Computed properties of Cs2PdS2 (Cmc21)

The starting structure is a guess, made by putting other elements into another crystal's structure, and relaxing or resizing it with learned potentials.

How was it computed?
We optimised the atoms and lattice with plane-wave r2SCAN in our DFT code, keeping the symmetry. We then ran the hybrid HSE06 (VASP) and the hybrid HSE12+SOC (our DFT code) on the result. For comparison we relaxed it with PBEsol (our DFT code).

Computing times, on virtual CPUs of a shared Intel Xeon server
Method | k-points | One run
r2SCAN (our DFT code) | 7×7×2 | 2.8 min on 1 CPU
r2SCAN (VASP) | 7×7×2 | not given
PBEsol (our DFT code) | 7×7×2 | 2.1 min on 1 CPU
r2SCAN+D3(BJ) (our DFT code) | 7×7×2 | 2 min on 1 CPU
HSE06 (VASP) | 4×4×1 | not given
HSE06 (our DFT code) | 4×4×1 | 1.7 min on 1 CPU
HSE12+SOC (our DFT code) | 4×4×1 | 3.5 min on 4 CPUs
One run is the wall time to compute the 10-atom cell from scratch, at fixed geometry with those k-points, plus any analysis of its bands, orbitals and charges, which differs between methods.

The formation energy's elemental references include the S8 molecule. HSE12 is a refit of the screened hybrid HSE06, with more exact exchange.

Where are the atoms?
The crystal is orthorhombic (Cmc21). Its primitive cell in extended XYZ format, in Å:
10
Lattice="1.8579 -6.3563 0 1.8579 6.3563 0 0 0 12.8296" pbc="T T T"
S 1.858 -5.611 3.424
S 1.858 5.611 9.839
S 1.858 -3.872 5.926
S 1.858 3.872 12.341
Pd 1.858 -1.621 11.089
Pd 1.858 1.621 4.675
Cs 1.858 -5.329 12.826
Cs 1.858 5.329 6.411
Cs 1.858 -2.141 2.597
Cs 1.858 2.141 9.012

What does the calculation predict?
Property | Method and value
Band gap (eV) | r2SCAN gives 1.28, HSE06 gives 2.23, PBEsol gives 1.03, HSE12+SOC gives 2.59
Formation energy (eV/atom) | r2SCAN gives −1.050, PBEsol gives −0.928
Volume per atom (Å³) | r2SCAN gives 30.30, PBEsol gives 28.94
Harmonic-mean electron mass (m_e) | r2SCAN gives 1.034, PBEsol gives 0.956
Harmonic-mean hole mass (m_e) | r2SCAN gives 1.44, PBEsol gives 1.26
Highest TO phonon at Γ (cm⁻¹) | PBEsol gives 320

In r2SCAN the gap is indirect; the valence edge is mainly S p and Pd d; the conduction edge is mainly S p and Pd d.

What is known of its stability?
At 0 K, PBEsol finds almost no stiffness against one strain.